Relaxed surfaces of TiSi2O6 (C2/m)

Miller indices refer to the conventional cell with roughly a = 9.4 Å, b = 17.8 Å, c = 5.3 Å, beta = 104.0°. A slab's termination, or an adsorbate's site, needn't be the most stable one. Unless it was free, the lattice is the bulk crystal's, which may come from another functional.

A (021) slab (72 O, 24 Si and 12 Ti atoms), relaxed in r2SCAN:
108
Lattice="9.4239 0 0 -3.5985 10.3356 0 0 0 27.8039" pbc="T T F"
O 3.985 2.909 7.475
O 4.712 8.39 7.57
O 1.468 7.336 8.022
O 0.76 2.174 8.1
O 6.139 4.467 8.31
Ti 2.507 2.656 8.575
Si 5.157 3.21 8.566
O 6.729 7.049 8.626
Ti 3.167 7.915 8.576
Si 5.948 8.479 8.61
O -2.335 9.617 8.739
O 2.593 9.616 8.749
O 6.099 1.928 8.83
O 2.026 4.391 8.925
O 3.851 0.702 9.13
O 4.287 6.155 9.069
Si 5.898 5.797 9.191
Si 5.472 0.549 9.403
Si 0.794 7.209 9.527
Si 0.257 1.979 9.655
O 4.191 3.552 9.893
O -0.108 5.945 9.989
O -0.047 8.521 9.99
O 5.024 8.562 10.026
Ti -1.066 10.037 10.063
O 8.688 0.812 10.171
O 1.799 1.71 10.197
O -0.352 3.346 10.248
Ti 3.068 5.127 10.194
O 2.292 7.068 10.237
O 6.236 5.535 10.756
O 5.757 0.405 10.987
Si 0.094 4.69 10.999
Si 5.34 9.801 11.046
O -2.501 9.706 11.446
O 1.669 4.681 11.508
O 3.348 0.267 11.921
O 3.942 5.65 12.001
Si 5.57 5.587 12.231
O -0.809 4.804 12.336
Si 4.924 0.381 12.353
O 4.463 9.694 12.387
O 5.814 4.245 13.093
O 6.163 6.833 13.072
Ti 1.931 0.01 13.248
O 0.984 1.582 13.219
O 5.289 1.703 13.176
O 1.415 6.831 13.162
Ti 2.473 5.364 13.332
O 1.638 9.439 13.286
O 3.327 3.447 13.619
O -0.764 8.428 13.62
Si 4.926 3.118 13.821
Si -0.586 4.601 13.925
Si 0.844 8.165 13.879
Si 4.756 9.649 13.983
O 1.022 4.339 14.184
O -3.069 9.319 14.184
O 8.045 3.327 14.518
Ti -2.215 7.403 14.472
O 7.992 0.728 14.628
O 2.873 0.849 14.585
Ti 1.925 2.421 14.556
O -1.156 5.936 14.642
O 3.52 5.933 14.732
O 3.868 8.522 14.711
O 5.22 3.072 15.417
Si 8.357 2.05 15.451
O 1.067 7.962 15.468
Si 4.112 7.179 15.573
O 5.741 7.117 15.803
O 0.508 2.164 15.883
O -1.411 8.085 16.296
O 2.759 3.061 16.358
O 7.523 2.026 16.817
Si 4.342 2.966 16.758
Si 0.164 8.076 16.805
O 3.446 7.232 17.048
O 2.057 0.721 17.606
O 4.592 1.619 17.633
O 7.39 5.699 17.567
Ti 6.614 7.64 17.61
O 0.61 9.42 17.556
Ti 1.324 2.73 17.741
O 0.306 4.246 17.814
O 4.658 4.204 17.778
O 0.367 6.822 17.815
O 5.491 9.214 17.911
Si 3.6 0.452 18.149
Si -0.536 5.558 18.277
Si 7.809 1.882 18.401
Si 3.784 6.97 18.613
O 0.006 1.729 18.674
O 5.395 6.611 18.735
O -1.768 8.376 18.879
O 7.181 0.503 18.974
O 2.594 3.15 19.065
O 7.089 3.151 19.055
Si 3.734 4.288 19.194
Ti 6.515 4.851 19.228
O 2.953 5.718 19.178
Si 4.525 9.557 19.238
Ti -2.249 10.111 19.229
O 3.543 8.3 19.494
O 3.096 0.257 19.704
O -1.21 5.43 19.782
O 4.97 4.376 20.234
O 5.697 9.858 20.329

A (110) slab (48 O, 16 Si and 8 Ti atoms), relaxed in r2SCAN with the first 42 atoms held:
72
Lattice="5.3077 0 0 -0.9885 10.0558 0 0 0 32.9732" pbc="T T F"
Ti 4.008 9.665 11.762
O 0.737 1.459 12.064
O 0.326 6.402 12.257
O 3.37 0.429 12.526
O 2.959 5.372 12.718
Ti 4.008 7.221 13.021
O 0.715 3.917 13.319
O -0.746 8.941 13.357
Si 0.702 2.303 13.481
Ti 1.354 5.53 13.893
Si 3.345 0.995 14.072
O 2.381 7.368 14.132
O 2.03 1.89 14.295
O 4.676 1.878 14.275
O -0.252 6.395 14.703
O 2.338 9.858 15.136
O 1.992 5.062 15.54
Si 2.356 8.299 15.49
Si -0.287 7.058 16.213
O 1.042 7.961 16.349
O 3.688 7.952 16.327
O 0.677 3.091 16.625
O 3.339 3.1 16.646
Si 2.006 3.994 16.76
O -0.273 5.99 17.433
Si 4.671 2.753 17.483
O 4.689 1.194 17.837
O 1.971 4.657 18.27
O -0.311 9.162 18.678
O 2.35 9.174 18.698
O 4.646 3.684 18.841
Si 4.671 0.001 18.901
Ti 0.365 5.522 19.08
Si 1.017 8.749 19.492
O 2.465 2.111 19.617
O 1.004 7.135 19.655
Ti 3.019 3.831 19.952
O 4.067 5.68 20.255
O 4.646 0.568 20.447
O 1.393 4.65 20.716
O 0.982 9.593 20.909
Ti 3.019 1.387 21.212
O 1.336 8.992 8.174
O 3.964 9.295 8.248
Si 2.53 9.929 8.755
O 2.836 1.37 8.941
Si -0.006 8.753 9.064
O 0.088 7.218 9.579
O 1.665 5.201 10.382
O 0.088 9.747 10.384
O 2.698 9.879 10.372
O 4.315 5.004 10.467
Si 0.277 5.995 10.653
Ti 2.418 1.257 10.847
Si 2.937 4.629 11.227
O 2.851 2.987 11.272
O 3.545 7.857 11.428
O 3.482 3.195 21.545
Si 4.09 6.423 21.746
O 4.176 8.065 21.701
Ti -0.699 9.795 22.126
Si 1.442 5.057 22.32
O 2.712 6.048 22.507
O 4.329 1.173 22.601
O 1.631 1.305 22.589
O 0.054 5.851 22.591
O 1.631 3.834 23.394
Si 1.725 2.3 23.909
O 4.191 9.682 24.032
Si 4.497 1.123 24.218
O 3.063 1.757 24.725
O 0.383 2.06 24.799

A (100) slab (72 O, 24 Si and 12 Ti atoms), relaxed in r2SCAN with the first 47 atoms held:
108
Lattice="5.3077 0 0 0 17.8765 0 0 0 28.5213" pbc="T T F"
O 0.039 7.186 11.895
O 2.219 8.938 11.926
O 0.039 10.691 11.895
O 2.714 6.058 11.957
O 2.714 11.818 11.957
O 4.958 4.49 12.09
O 4.958 13.387 12.09
O 0.997 2.239 12.174
O 3.643 2.241 12.151
O 0.997 15.637 12.174
O 3.643 15.635 12.151
O 2.346 0 12.36
Si 4.971 2.982 12.685
Si 4.971 14.895 12.685
Si 2.328 1.548 12.759
Si 2.328 16.329 12.759
Si 0.014 7.39 13.529
Si 0.014 10.486 13.529
Si 2.679 5.957 13.603
Si 2.679 11.92 13.603
O 5.303 8.938 13.928
O 1.346 6.699 14.114
O 4.007 6.697 14.137
O 1.346 11.178 14.114
O 4.007 11.179 14.137
O 2.692 4.448 14.198
O 2.692 13.428 14.198
O 4.936 2.88 14.331
O 4.936 14.997 14.331
O 0.123 0 14.362
O 2.303 1.753 14.393
O 2.303 16.124 14.393
Ti 0.677 1.375 15.448
Ti 3.331 3.277 15.448
Ti 3.331 14.599 15.448
Ti 0.677 16.502 15.448
O 1.231 0 16.533
O 4.358 1.753 16.502
O 4.358 16.124 16.502
O 1.725 2.88 16.564
O 1.725 14.997 16.564
O 3.969 4.448 16.697
O 3.969 13.428 16.697
O 0.008 6.699 16.781
O 2.654 6.697 16.758
O 0.008 11.178 16.781
O 2.654 11.179 16.758
O 3.34 2.659 7.37
O 4.483 11 7.415
O 1.84 11.277 7.443
O 1.826 6.454 7.454
O 4.504 6.741 7.459
O 0.152 13.418 7.557
O 0.142 4.278 7.693
O 2.984 8.867 7.739
Si 0.428 5.82 8.023
Si 3.102 7.266 8.046
Si 0.428 11.834 7.996
O 3.53 15.535 8.015
O 2.231 0.028 8.052
Si 3.108 10.433 8.062
Si 2.192 16.372 8.27
Si 2.394 1.779 8.421
Si 4.599 3.006 8.528
Si 4.813 14.554 8.521
O 0.824 15.632 8.628
O 0.814 2.127 8.654
O 3.617 1.778 9.487
O 4.008 4.216 9.64
O 0.472 11.73 9.636
O 0.513 6.119 9.672
O 3.128 7.024 9.68
O 3.163 10.82 9.671
O 4.141 13.78 9.745
O 1.072 8.915 9.766
Ti 4.288 5.54 10.765
Ti 1.614 7.469 10.833
Ti 1.651 10.234 10.837
Ti 4.334 12.217 10.854
O 1.334 8.935 16.889
Si 3.995 11.923 17.213
Si 3.985 5.956 17.307
Si 1.334 7.389 17.347
Si 1.324 10.448 17.336
Si 4.345 1.576 18.144
Si 4.344 16.359 18.137
Si 1.703 3.014 18.227
Si 1.703 14.913 18.242
O 4.401 0.02 18.538
O 0.347 2.293 18.737
O 0.328 15.594 18.733
O 2.998 15.729 18.749
O 2.995 2.186 18.755
O 1.762 4.489 18.844
O 4.035 11.824 18.846
O 3.957 6.057 18.922
O 1.293 7.323 18.978
O 1.253 10.614 19.009
O 1.787 13.46 18.973
O 4.088 8.864 19.116
Ti 2.45 11.89 19.751
Ti 2.101 5.947 19.981
Ti 4.737 10.044 20.145
Ti 4.773 7.217 20.37
O 0.641 5.977 21.024
O 3.275 11.106 21.07
O 3.26 6.76 21.187
O 0.053 8.855 21.253

A (111) slab (72 O, 24 Si and 12 Ti atoms), relaxed in r2SCAN with the first 44 atoms held:
108
Lattice="10.1042 0 0 4.914 10.6687 0 0 0 28.4707" pbc="T T F"
Si 7.604 8.518 11.947
O 6.55 4.435 11.994
O 6 8.752 11.974
O 4.867 2.414 12.107
O 3.439 7.228 12.309
O 2.306 0.889 12.441
O 11.86 5.206 12.421
Si 0.701 1.123 12.469
O 10.513 2.61 13.01
Ti 4.457 8.82 12.951
O 4.817 0.166 13.232
O 7.448 1.535 13.156
Si 12.88 6.088 13.299
O 9.962 0.067 13.413
Si 7.026 4.62 13.522
O 8.146 8.714 13.452
O 8.579 4.262 13.646
Ti 5.791 1.739 13.923
O 3.84 5.093 14.011
O 6.818 6.138 14.002
O 12.832 9.407 14.027
Si 9.764 3.358 14.224
Si 9.165 9.668 14.246
O 6.097 3.619 14.443
Ti 8.224 0.618 14.547
O 12.111 6.888 14.469
O 4.985 7.933 14.459
O 10.35 8.764 14.825
Si 11.904 8.406 14.949
O 10.783 4.312 15.018
O 4.053 2.291 15.057
O 9.198 2.191 15.239
Si 6.05 6.938 15.171
O 6.567 0.822 15.314
Ti 4.368 4.206 15.519
O 8.417 10.416 15.46
Si 3.21 1.234 16.002
O 1.605 1.468 16.029
O 7.07 7.82 16.05
O 5.386 5.798 16.162
O 14.063 10.613 16.364
O 2.825 4.274 16.496
Si 11.325 4.508 16.524
O 12.379 8.591 16.476
O 11.751 8.939 7.744
O 7.107 2.928 7.767
O 5.374 4.952 8.16
O 2.773 3.673 8.323
O 3.817 7.044 8.366
Si 6.733 4.31 8.596
O 0.879 1.653 8.655
Ti 13.278 8.614 8.754
O 14.572 9.945 8.867
Si 6.892 1.793 8.969
Ti 3.631 5.223 8.956
O 5.877 0.555 9.09
O 7.849 5.38 9.085
Ti 10.652 9.185 9.121
O 9.493 7.667 9.194
Si 2.041 2.617 9.307
Si 9.851 0.778 9.441
O 8.377 1.45 9.43
O 12.212 5.843 9.829
O 6.326 3.127 9.92
O 3.178 1.633 9.979
Si 8.764 6.446 10.003
O 12.041 8.846 10.159
O 11.419 3.433 10.513
O 4.276 4.596 10.605
O 9.805 5.496 10.783
Si 11.343 5.017 10.896
O 10.266 0.772 10.999
O 8.477 9.655 11.065
Si 5.389 3.657 11.224
O 7.848 7.114 11.183
Ti 3.756 0.789 11.464
Ti 10.259 1.568 17.006
Si 13.54 9.369 17.246
O 11.081 5.912 17.287
O 10.452 3.371 17.405
O 3.749 1.586 17.472
Si 7.586 8.009 17.575
O 9.124 7.531 17.687
O 4.549 8.43 17.865
O 7.51 9.593 17.958
O 6.889 4.18 18.311
O 0.733 0.725 18.491
Si 10.165 6.58 18.468
O 6.717 7.183 18.642
O 12.604 9.899 18.551
O 5.638 0.908 19.041
Si 4.164 1.579 19.03
Si 6.784 10.409 19.163
Ti 8.277 3.841 19.35
O 9.436 5.359 19.276
O 8.138 1.802 19.381
O 11.08 7.646 19.386
Si 7.123 0.564 19.501
Ti 5.194 7.803 19.515
O 4.357 3.081 19.604
Ti 5.651 4.412 19.716
O 3.032 0.705 19.816
Si 12.196 8.716 19.874
O 5.008 5.982 20.105
O 6.052 9.353 20.147
O 13.555 8.074 20.311
O 7.178 4.087 20.727
O 11.822 10.098 20.704
